Relaxed structures: I41/amd TiO2(101) on Fm-3m BaTe(100)

5 cells of TiO2(101) on 4 of BaTe(100), with [10-1] along [011]; the film is strained by +4.9% and −3.1% in the plane and −0.3% along its normal. The learned potential PET-MAD placed the film on the substrate, for up to three pairs of terminations. DFT then relaxed up to 6 Å on each side of the interface, with the rest of the substrate held and the rest of the film rigid, and the same atoms of each slab alone.

The interface (24 Ba, 120 O, 24 Te and 60 Ti atoms), relaxed in r2SCAN+rVV10:
228
Lattice="-9.9285 0 0 -4.9642 -9.9285 0 0 0 53.76" pbc="T T F"
Te -14.888 -9.924 7.079
Te -9.924 -9.924 7.079
Te -9.924 -4.959 7.079
Te -4.959 -4.959 7.079
Ba -12.404 -7.443 7.158
Ba -7.44 -7.443 7.158
Ba -7.44 -2.479 7.158
Ba -2.476 -2.479 7.158
Ba -14.886 -9.923 10.559
Ba -9.922 -9.923 10.559
Te -12.407 -7.44 10.58
Te -7.442 -7.44 10.58
Ba -9.922 -4.959 10.559
Ba -4.958 -4.959 10.559
Te -7.442 -2.476 10.58
Te -2.478 -2.476 10.58
Ba -12.411 -7.446 14.081
Ba -7.446 -7.446 14.081
Te -9.929 -4.964 14.081
Te -4.964 -4.964 14.081
Ba -7.446 -2.482 14.081
Ba -2.482 -2.482 14.081
Te -4.964 0 14.081
Te 0 0 14.081
Te -12.411 -7.446 17.591
Te -7.446 -7.446 17.591
Ba -9.929 -4.964 17.591
Ba -4.964 -4.964 17.591
Te -7.446 -2.482 17.591
Te -2.482 -2.482 17.591
Ba -4.964 0 17.591
Ba 0 0 17.591
Te -4.969 -4.969 21.018
Te -0.006 -0.001 21.024
Ba -12.395 -7.449 21.078
Ba -7.474 -7.449 21.099
Ba -7.455 -2.499 21.113
Ba -2.488 -2.473 21.116
Te -9.937 -4.963 21.183
Te -4.972 -0.009 21.174
Ba -4.94 -4.902 24.448
Te -12.499 -7.454 24.529
Ba -9.901 -0.08 24.458
Te -7.298 -7.452 24.631
Te -7.438 -2.608 24.646
Te -2.484 -2.362 24.656
Ba -9.93 -9.771 24.818
Ba -9.921 -5.131 24.849
O -9.755 -7.393 26.831
O -4.748 -9.418 26.95
O -9.76 -3.51 26.903
O -4.778 -1.38 26.915
O -4.738 -5.408 26.951
Ti -8 -7.425 27.511
O -7.65 -5.401 27.54
O -7.647 -9.416 27.557
Ti -8.028 -3.283 27.601
Ti -3.065 -1.632 27.617
O -7.682 -1.386 27.725
Ti -13.047 -9.322 27.81
O -12.664 -7.419 27.845
Ti -3.121 -5.516 27.818
O -2.716 -3.52 27.753
O -11.118 -9.365 28.235
O -11.114 -5.452 28.249
O -6.221 -7.377 28.317
O -6.215 -3.383 28.283
O -1.243 -1.469 28.295
Ti -5.971 -9.52 28.41
Ti -10.774 -7.494 28.393
Ti -5.98 -5.497 28.407
Ti -10.819 -3.581 28.422
Ti -5.868 -1.498 28.422
O -8.959 -7.433 29.185
O -8.967 -3.4 29.224
O -3.998 -1.535 29.236
O -13.961 -9.42 29.311
O -4.034 -5.471 29.316
O -6.258 -9.386 30.351
O -11.19 -7.383 30.363
O -6.26 -5.373 30.35
O -11.198 -3.458 30.366
O -6.235 -1.376 30.36
Ti -9.371 -7.32 31.095
Ti -9.366 -3.341 31.12
Ti -4.403 -1.361 31.119
O -9.064 -9.392 31.221
Ti -14.338 -9.292 31.176
O -9.062 -5.419 31.219
Ti -4.413 -5.32 31.176
O -4.119 -7.405 31.262
O -4.116 -3.433 31.253
O -9.075 -1.447 31.254
O -12.567 -9.367 31.874
O -7.594 -7.389 31.857
O -12.57 -5.403 31.874
O -7.593 -3.411 31.86
O -2.631 -1.435 31.861
Ti -7.311 -9.379 31.967
Ti -12.275 -7.393 31.967
Ti -7.311 -5.408 31.967
Ti -2.346 -3.422 31.967
Ti -7.311 -1.436 31.967
O -5.441 -9.396 32.708
O -10.405 -7.41 32.708
O -5.441 -5.424 32.708
O -10.405 -3.439 32.708
O -5.441 -1.453 32.708
O -7.62 -9.364 33.869
O -12.584 -7.378 33.869
O -7.62 -5.392 33.869
O -2.655 -3.406 33.869
O -7.62 -1.421 33.869
Ti -5.751 -9.38 34.606
Ti -10.716 -7.394 34.606
Ti -5.751 -5.409 34.606
Ti -10.716 -3.423 34.606
Ti -5.751 -1.437 34.606
O -10.423 -9.38 34.731
O -5.459 -7.395 34.731
O -10.423 -5.409 34.731
O -5.459 -3.423 34.731
O -10.423 -1.438 34.731
O -13.924 -9.379 35.355
O -8.959 -7.394 35.355
O -3.995 -5.408 35.355
O -8.959 -3.422 35.355
O -3.995 -1.436 35.355
Ti -8.667 -9.379 35.473
Ti -3.703 -7.393 35.473
Ti -8.667 -5.408 35.473
Ti -3.703 -3.422 35.473
Ti -8.667 -1.436 35.473
O -6.797 -9.396 36.215
O -11.761 -7.41 36.215
O -6.797 -5.424 36.215
O -1.833 -3.439 36.215
O -6.797 -1.453 36.215
O -8.976 -9.364 37.376
O -4.012 -7.378 37.376
O -8.976 -5.392 37.376
O -4.012 -3.406 37.376
O -8.976 -1.421 37.376
Ti -7.108 -9.38 38.113
Ti -12.072 -7.394 38.113
Ti -7.108 -5.409 38.113
Ti -2.143 -3.423 38.113
Ti -7.108 -1.437 38.113
O -11.779 -9.38 38.238
O -6.815 -7.395 38.238
O -11.779 -5.409 38.238
O -6.815 -3.423 38.238
O -1.851 -1.438 38.238
O -5.351 -9.379 38.861
O -10.316 -7.394 38.861
O -5.351 -5.408 38.861
O -10.316 -3.422 38.861
O -5.351 -1.436 38.861
Ti -10.023 -9.379 38.98
Ti -5.059 -7.393 38.98
Ti -10.023 -5.408 38.98
Ti -5.059 -3.422 38.98
Ti -10.023 -1.436 38.98
O -8.153 -9.396 39.721
O -13.117 -7.41 39.721
O -8.153 -5.424 39.721
O -3.189 -3.439 39.721
O -8.153 -1.453 39.721
O -10.332 -9.364 40.883
O -5.368 -7.378 40.883
O -10.332 -5.392 40.883
O -5.368 -3.406 40.883
O -10.332 -1.421 40.883
Ti -8.464 -9.38 41.62
Ti -13.428 -7.394 41.62
Ti -8.464 -5.409 41.62
Ti -3.5 -3.423 41.62
Ti -8.464 -1.437 41.62
O -13.135 -9.38 41.745
O -8.171 -7.395 41.745
O -3.207 -5.409 41.745
O -8.171 -3.423 41.745
O -3.207 -1.438 41.745
O -6.7 -9.376 42.329
O -11.665 -7.391 42.329
O -6.7 -5.405 42.329
O -1.736 -3.419 42.329
O -6.7 -1.434 42.329
Ti -11.348 -9.39 42.431
Ti -6.383 -7.404 42.431
Ti -11.348 -5.418 42.431
Ti -6.383 -3.433 42.431
Ti -1.419 -1.447 42.431
O -9.553 -9.382 43.24
O -4.589 -7.396 43.24
O -9.553 -5.41 43.24
O -4.589 -3.425 43.24
O -9.553 -1.439 43.24
O -11.809 -9.377 44.313
O -6.845 -7.391 44.313
O -11.809 -5.406 44.313
O -6.845 -3.42 44.313
O -1.88 -1.434 44.313
Ti -9.938 -9.377 45.257
O -4.689 -9.378 45.313
O -9.653 -7.392 45.313
Ti -4.973 -7.391 45.257
Ti -9.938 -5.405 45.257
O -4.689 -5.406 45.313
O -9.653 -3.421 45.313
Ti -4.973 -3.42 45.257
Ti -9.938 -1.434 45.257
O -4.689 -1.435 45.313
Ti -12.719 -9.383 45.825
Ti -7.755 -7.397 45.825
Ti -2.79 -5.412 45.825
Ti -7.755 -3.426 45.825
Ti -2.79 -1.44 45.825
O -8.166 -9.376 45.983
O -13.13 -7.39 45.983
O -8.166 -5.404 45.983
O -3.202 -3.419 45.983
O -8.166 -1.433 45.983
O -11.109 -9.376 46.684
O -6.144 -7.39 46.684
O -11.109 -5.405 46.684
O -6.144 -3.419 46.684
O -1.18 -1.433 46.684

The strained slab of I41/amd TiO2(101) alone (120 O and 60 Ti atoms), relaxed in r2SCAN+rVV10:
180
Lattice="-9.9285 0 0 -4.9642 -9.9285 0 0 0 33.6" pbc="T T F"
O -14.599 -9.397 6.908
O -9.635 -7.411 6.907
O -4.671 -5.426 6.908
O -9.635 -3.44 6.907
O -4.671 -1.455 6.907
O -7.612 -9.392 7.617
O -12.576 -7.406 7.618
O -7.611 -5.421 7.617
O -2.647 -3.435 7.617
O -7.612 -1.449 7.617
Ti -13.006 -9.405 7.759
Ti -8.042 -7.419 7.758
Ti -3.077 -5.433 7.759
Ti -8.042 -3.447 7.758
Ti -3.077 -1.462 7.758
Ti -5.851 -9.491 8.35
O -11.092 -9.37 8.289
O -6.128 -7.385 8.29
Ti -5.851 -5.52 8.349
O -11.092 -5.399 8.289
Ti -10.816 -3.534 8.35
O -6.128 -3.413 8.289
Ti -5.851 -1.549 8.35
O -1.163 -1.428 8.289
Ti -10.815 -7.505 8.35
O -13.9 -9.419 9.284
O -8.936 -7.433 9.284
O -3.972 -5.447 9.284
O -8.936 -3.462 9.284
O -3.972 -1.476 9.284
O -6.239 -9.361 10.353
O -11.203 -7.376 10.353
O -6.239 -5.39 10.353
O -11.203 -3.404 10.353
O -6.239 -1.419 10.353
Ti -14.375 -9.287 11.159
Ti -9.411 -7.301 11.16
Ti -4.447 -5.316 11.159
Ti -9.411 -3.33 11.159
Ti -4.447 -1.345 11.16
O -9.095 -9.383 11.255
O -4.13 -7.397 11.254
O -9.095 -5.412 11.255
O -4.13 -3.426 11.254
O -9.095 -1.44 11.254
O -12.582 -9.365 11.878
O -7.617 -7.379 11.878
O -12.582 -5.393 11.878
O -7.617 -3.408 11.878
O -2.653 -1.422 11.878
Ti -7.333 -9.376 11.97
Ti -12.297 -7.391 11.97
Ti -7.333 -5.405 11.97
Ti -2.368 -3.419 11.97
Ti -7.333 -1.434 11.97
O -5.463 -9.393 12.712
O -10.427 -7.407 12.712
O -5.463 -5.421 12.712
O -10.427 -3.436 12.712
O -5.462 -1.45 12.712
O -7.641 -9.361 13.873
O -12.606 -7.375 13.873
O -7.641 -5.389 13.873
O -2.677 -3.404 13.873
O -7.641 -1.418 13.873
Ti -5.773 -9.377 14.61
Ti -10.738 -7.392 14.61
Ti -5.773 -5.406 14.61
Ti -10.738 -3.42 14.61
Ti -5.773 -1.435 14.61
O -10.445 -9.378 14.735
O -5.481 -7.392 14.735
O -10.445 -5.406 14.735
O -5.481 -3.421 14.735
O -10.445 -1.435 14.735
O -13.945 -9.377 15.358
O -8.981 -7.391 15.358
O -4.017 -5.405 15.358
O -8.981 -3.419 15.358
O -4.017 -1.434 15.358
Ti -8.689 -9.376 15.477
Ti -3.725 -7.391 15.477
Ti -8.689 -5.405 15.477
Ti -3.725 -3.419 15.477
Ti -8.689 -1.434 15.477
O -6.819 -9.393 16.219
O -11.783 -7.407 16.219
O -6.819 -5.421 16.219
O -1.855 -3.436 16.219
O -6.819 -1.45 16.219
O -8.998 -9.361 17.38
O -4.034 -7.375 17.38
O -8.998 -5.389 17.38
O -4.034 -3.404 17.38
O -8.998 -1.418 17.38
Ti -7.13 -9.377 18.117
Ti -12.094 -7.392 18.117
Ti -7.13 -5.406 18.117
Ti -2.165 -3.42 18.117
Ti -7.13 -1.435 18.117
O -11.801 -9.378 18.242
O -6.837 -7.392 18.242
O -11.801 -5.406 18.242
O -6.837 -3.421 18.242
O -1.873 -1.435 18.242
O -5.373 -9.377 18.865
O -10.338 -7.391 18.865
O -5.373 -5.405 18.865
O -10.338 -3.419 18.865
O -5.373 -1.434 18.865
Ti -10.045 -9.376 18.984
Ti -5.081 -7.391 18.984
Ti -10.045 -5.405 18.984
Ti -5.081 -3.419 18.984
Ti -10.045 -1.434 18.984
O -8.175 -9.393 19.725
O -13.139 -7.407 19.725
O -8.175 -5.421 19.725
O -3.211 -3.436 19.725
O -8.175 -1.45 19.725
O -10.354 -9.361 20.887
O -5.39 -7.375 20.887
O -10.354 -5.389 20.887
O -5.39 -3.404 20.887
O -10.354 -1.418 20.887
Ti -8.486 -9.377 21.624
Ti -13.45 -7.392 21.624
Ti -8.486 -5.406 21.624
Ti -3.522 -3.42 21.624
Ti -8.486 -1.435 21.624
O -13.157 -9.378 21.748
O -8.193 -7.392 21.748
O -3.229 -5.406 21.748
O -8.193 -3.421 21.748
O -3.229 -1.435 21.748
O -6.722 -9.373 22.332
O -11.687 -7.388 22.332
O -6.722 -5.402 22.332
O -1.758 -3.416 22.332
O -6.722 -1.431 22.332
Ti -11.37 -9.387 22.435
Ti -6.405 -7.401 22.435
Ti -11.37 -5.415 22.435
Ti -6.405 -3.43 22.435
Ti -1.441 -1.444 22.435
O -9.575 -9.379 23.244
O -4.611 -7.393 23.244
O -9.575 -5.407 23.244
O -4.611 -3.422 23.244
O -9.575 -1.436 23.244
O -11.831 -9.374 24.317
O -6.867 -7.388 24.317
O -11.831 -5.403 24.317
O -6.867 -3.417 24.317
O -1.902 -1.431 24.317
Ti -9.96 -9.374 25.261
O -4.711 -9.375 25.317
O -9.675 -7.389 25.317
Ti -4.995 -7.388 25.261
Ti -9.96 -5.402 25.261
O -4.711 -5.403 25.317
O -9.675 -3.418 25.317
Ti -4.995 -3.417 25.261
Ti -9.96 -1.431 25.261
O -4.711 -1.432 25.317
Ti -12.741 -9.38 25.829
Ti -7.777 -7.394 25.829
Ti -2.812 -5.409 25.829
Ti -7.777 -3.423 25.829
Ti -2.812 -1.437 25.829
O -8.188 -9.373 25.987
O -13.152 -7.387 25.987
O -8.188 -5.402 25.987
O -3.224 -3.416 25.987
O -8.188 -1.43 25.987
O -11.131 -9.373 26.688
O -6.166 -7.388 26.688
O -11.131 -5.402 26.688
O -6.166 -3.416 26.688
O -1.202 -1.43 26.688
